Relaxed point defects in In2Se2S (I41md)

Each is one defect in a periodic cell, named by the atoms that it adds and removes. Nearby atoms may have rearranged, and its site needn't be the most stable one. Unless it was free, the lattice is the bulk crystal's, which may come from another functional.

One interstitial In atom (In33S16Se32), relaxed in r2SCAN+rVV10 with the lattice free:
81
Lattice="-14.8436 0 0 -14.8436 -14.8432 -0.0248 7.4218 -7.4014 12.0193" pbc="T T T"
In -14.824 -13.276 -0.014
In -22.246 -9.087 0.005
In -7.403 -5.55 0.078
S -18.519 -11.177 1.539
S -11.13 -11.177 1.539
S -11.08 -3.738 1.536
S -3.725 -3.738 1.536
Se 0.019 -1.963 2.414
Se -22.246 -13.024 2.512
Se -14.824 -5.774 2.533
Se -14.824 -13.136 2.613
Se -14.824 -9.3 2.552
Se -7.403 -9.165 2.606
Se -7.403 -1.709 2.587
Se -7.403 -5.581 2.682
In -13.035 -3.862 2.938
In -1.77 -3.862 2.938
In -16.613 -11.186 3.013
In -13.036 -11.186 3.013
In -20.475 -11.109 2.953
In -9.174 -11.109 2.953
In -9.17 -3.641 3.011
In -5.635 -3.641 3.011
S -10.987 -7.39 4.531
S -3.818 -7.39 4.531
S -18.095 -14.801 4.655
S -11.554 -14.801 4.655
In -14.824 -15.175 5.081
Se -1.743 -3.804 5.543
Se 1.781 -3.804 5.543
Se -16.596 -11.09 5.611
Se -13.053 -11.09 5.611
Se -9.184 -11.145 5.555
Se -5.621 -11.145 5.555
Se -9.196 -3.574 5.617
Se -5.609 -3.574 5.617
In -18.417 -16.797 6.01
In -11.232 -16.797 6.01
In -11.088 -9.328 5.97
In -3.717 -9.328 5.97
In -11.026 -5.471 5.996
In -3.779 -5.471 5.996
In -18.52 -12.854 6.056
In -11.129 -12.854 6.056
S -7.403 -15.298 7.542
S -7.403 -7.516 7.546
S 0.019 -7.263 7.526
S -14.824 -14.036 7.857
Se -18.296 -16.743 8.605
Se -11.353 -16.743 8.605
Se -10.866 -12.889 8.639
Se -3.939 -12.889 8.639
Se -11.173 -9.328 8.564
Se -3.632 -9.328 8.564
Se -3.763 -5.46 8.59
Se 3.801 -5.46 8.59
In -9.332 -15.038 8.976
In -5.474 -15.038 8.976
In -9.342 -7.45 8.986
In -5.463 -7.45 8.986
In -1.917 -7.342 8.967
In 1.955 -7.342 8.967
In -16.828 -14.599 9.132
In -12.821 -14.599 9.132
S -7.403 -11.364 10.431
S -14.824 -18.393 10.539
S -7.403 -18.744 10.552
S 0.019 -11.045 10.614
Se -9.338 -15.032 11.575
Se -5.467 -15.032 11.575
Se -5.467 -7.588 11.584
Se 5.506 -7.588 11.584
Se -1.913 -7.305 11.567
Se 1.951 -7.305 11.567
Se -12.874 -14.709 11.72
Se -1.931 -14.709 11.72
In -7.403 -9.388 11.816
In -14.824 -20.372 11.926
In -7.403 -13.25 11.944
In -7.403 -16.795 11.97
In 0.019 -9.073 12.003
